Relaxed structures from a DFT study of the aqueous half-reaction [MoOF5(OH)]²⁻ + e⁻ ⇌ [MoOF5(OH)]³⁻

They can include metastable forms and fragments. Learned potentials proposed many of the starting structures.

A dissolved species (5 F, 3 H, 1 Mo and 3 O atoms, charge -3, doublet), relaxed in B3LYP-D4 in a continuum of water:
12
pbc="F F F"
Mo -0.192 0.45 0.187
F -1.83 1.222 -0.743
F 0.627 1.589 -1.291
F -0.251 2.372 0.859
F -1.703 0.372 1.535
F 0.813 0.486 1.958
O -0.377 -1.532 0.805
O 1.72 -0.319 -0.123
O -0.435 -0.679 -1.553
H 0.511 -1.891 0.653
H 1.735 -0.504 -1.074
H -0.619 -1.567 -1.212

A dissolved species (5 F, 1 H, 1 Mo and 2 O atoms, charge -3, doublet), relaxed in B3LYP-D4 in a continuum of water:
9
pbc="F F F"
Mo 0.176 0.243 -0.049
F 0.798 -1.006 1.573
F -0.059 1.546 1.446
F 1.982 1.107 0.253
F 1.508 -0.679 -1.296
F -1.866 0.237 0.506
O -0.289 1.394 -1.343
O -0.678 -1.438 -0.734
H -1.572 -1.405 -0.357

A dissolved species with 12 outer waters (5 F, 25 H, 1 Mo and 14 O atoms, charge -3, doublet), relaxed in B3LYP-D4 in a continuum of water:
45
pbc="F F F"
Mo 0.164 -0.002 0.683
F 0.616 -1.617 1.943
F -0.469 0.737 2.398
F 1.767 0.928 1.517
F 1.793 -0.567 -0.344
F -1.941 -0.262 0.798
O -0.191 1.49 -0.264
O -0.389 -1.363 -0.691
H -1.351 -1.468 -0.622
O 0.075 -0.648 -3.311
H 0.949 -0.203 -3.253
H -0.078 -0.961 -2.385
O -3.147 -2.527 1.577
H -2.716 -1.683 1.303
H -3.631 -2.823 0.792
O 0.358 -3.971 -0.548
H -0.03 -4.142 0.341
H 0.152 -3.011 -0.679
O -1.527 1.555 -2.646
H -1.029 0.806 -3.046
H -1.097 1.636 -1.761
O 1.754 3.605 1.834
H 0.887 3.851 1.444
H 1.817 2.638 1.66
O -0.729 -3.88 2.046
H -1.637 -3.54 1.887
H -0.191 -3.05 2.082
O 2.539 0.584 -2.651
H 2.372 0.108 -1.806
H 2.301 1.509 -2.415
O 3.087 -3.968 -0.269
H 2.101 -3.997 -0.369
H 3.385 -4.853 -0.525
O -3.637 0.334 -1.255
H -2.994 0.767 -1.862
H -3.082 0.122 -0.475
O -0.855 3.903 0.769
H -0.715 3.011 0.362
H -0.939 4.504 0.014
O 1.606 2.995 -1.599
H 0.959 2.46 -1.064
H 2.213 3.365 -0.94
O 0.432 2.614 4.177
H 0.964 3.126 3.533
H 0.086 1.887 3.619

A dissolved species (5 F, 1 H, 1 Mo and 2 O atoms, charge -2, singlet), relaxed in B3LYP-D4 in a continuum of water:
9
pbc="F F F"
Mo 0.017 -0.233 -0.319
F -1.604 -0.639 0.769
F 0.838 1.103 -1.528
F -1.323 1.208 -0.643
F 0.376 -1.884 0.718
F 1.927 -0.635 -0.461
O 0.522 0.883 1.274
O -0.608 -1.133 -1.626
H -0.145 1.331 1.814

A dissolved species with 12 outer waters (5 F, 25 H, 1 Mo and 14 O atoms, charge -2, singlet), relaxed in B3LYP-D4 in a continuum of water:
45
pbc="F F F"
Mo -0.7 -0.152 0.665
F -0.574 1.598 1.534
F 0.676 -0.254 2.1
F 0.985 0.299 -0.521
F 0.134 -1.951 0.591
F -1.39 -1.112 -0.936
O -1.615 1.184 -0.469
O -1.973 -0.668 1.626
H -1.793 0.888 -1.396
O -0.951 -2.024 4.716
H -0.952 -2.55 5.528
H -0.568 -2.625 4.029
O -4.248 1.382 0.292
H -4.653 2.054 -0.276
H -3.286 1.412 0.069
O 3.176 -1.339 2.095
H 3.349 -1.335 1.125
H 2.274 -0.958 2.156
O 3.263 -1.152 -0.684
H 3.943 -0.556 -1.031
H 2.439 -0.616 -0.673
O 0.089 -3.635 2.739
H 1.051 -3.766 2.919
H 0.074 -3.046 1.956
O 1.719 2.93 -0.873
H 1.534 1.985 -0.691
H 0.831 3.351 -0.783
O -1.972 0.84 -3.201
H -2.128 1.735 -3.537
H -1.003 0.68 -3.336
O -4.202 -1.201 -0.915
H -4.346 -0.323 -0.502
H -3.23 -1.259 -0.982
O 0.706 0.31 -3.279
H 1.193 1.141 -3.489
H 0.803 0.225 -2.308
O -0.906 3.793 -0.613
H -1.198 2.849 -0.521
H -1.272 4.086 -1.461
O 2.826 -3.809 3.175
H 3.022 -2.934 2.746
H 3.239 -4.47 2.598
O 2.09 2.712 -3.572
H 1.979 2.883 -2.6
H 1.563 3.398 -4.009

A dissolved species with 12 outer waters (5 F, 25 H, 1 Mo and 14 O atoms, charge -2, singlet), relaxed in B3LYP-D4 in a continuum of water:
45
pbc="F F F"
Mo 1.225 -0.312 -0.176
F 0.742 1.096 1.141
F 2.683 -0.155 1.195
F 2.334 1.047 -1.122
F 2.654 -1.545 -0.701
F 0.781 -1.058 -1.969
O -0.367 0.655 -0.833
O 0.421 -1.534 0.694
H -0.736 0.34 -1.695
O 0.066 -4.359 0.352
H 0.192 -3.427 0.615
H -0.795 -4.605 0.725
O 3.622 4.241 -2.085
H 3.083 4.255 -1.254
H 3.879 5.163 -2.227
O -0.378 3.376 -0.669
H -0.374 2.386 -0.697
H -1.076 3.601 -0.036
O -2.882 -2.187 0.494
H -2.021 -2.551 0.749
H -2.788 -1.209 0.64
O 2.123 4.226 0.21
H 2.521 3.547 0.802
H 1.234 3.884 -0.043
O -2.695 -2.472 -2.269
H -1.832 -2.945 -2.347
H -2.821 -2.375 -1.295
O -1.077 0.808 3.16
H -1.009 -0.158 3.33
H -0.354 0.978 2.522
O -0.806 -1.992 3.264
H -0.372 -1.967 2.389
H -1.684 -2.362 3.085
O -0.151 -3.596 -2.341
H 0.27 -2.715 -2.258
H -0.085 -3.971 -1.435
O -2.575 0.504 0.786
H -1.783 0.605 0.204
H -2.21 0.653 1.687
O 3.44 2.383 1.86
H 3.199 2.529 2.787
H 3.108 1.482 1.654
O -1.86 0.007 -3.065
H -2.223 -0.879 -2.799
H -2.619 0.608 -3.029

A dissolved species with 12 outer waters (5 F, 25 H, 1 Mo and 14 O atoms, charge -3, doublet), relaxed in B3LYP-D4 in a continuum of water:
45
pbc="F F F"
Mo -0.089 -0.618 0.564
F 1.907 -0.228 0.887
F 0.938 -1.162 -1.076
F 0.093 -0.024 2.442
F 0.385 -2.479 1.422
F -2.009 -0.573 1.425
O -0.432 1.029 -0.044
O -1.329 -1.658 -0.63
H -2.17 -1.781 -0.162
O 0.982 2.453 -1.821
H 1.054 1.776 -2.527
H 0.431 1.978 -1.142
O 2.813 2.224 0.309
H 2.299 2.417 -0.507
H 2.582 1.286 0.491
O -2.62 1.86 -1.441
H -1.858 1.666 -0.841
H -2.512 1.174 -2.133
O 1.048 -4.586 -0.072
H 0.54 -4.391 -0.889
H 0.838 -3.817 0.509
O -1.936 -0.381 -2.975
H -2.529 -0.95 -3.486
H -1.736 -0.883 -2.142
O 1.146 2.525 2.595
H 0.744 1.631 2.56
H 1.713 2.559 1.793
O -4.291 0.345 0.223
H -3.839 0.948 -0.409
H -3.534 -0.057 0.697
O -0.589 -3.721 -2.222
H -0.841 -2.943 -1.661
H -0.061 -3.343 -2.942
O 2.784 2.556 4.803
H 2.842 3.484 5.072
H 2.197 2.563 4.005
O 0.809 0.095 -3.438
H 0.983 -0.384 -2.597
H -0.165 0.012 -3.511
O -2.517 1.53 3.058
H -3.371 1.802 2.691
H -2.246 0.771 2.494
O 3.823 -1.924 0.034
H 3.093 -1.324 0.307
H 4.631 -1.454 0.286
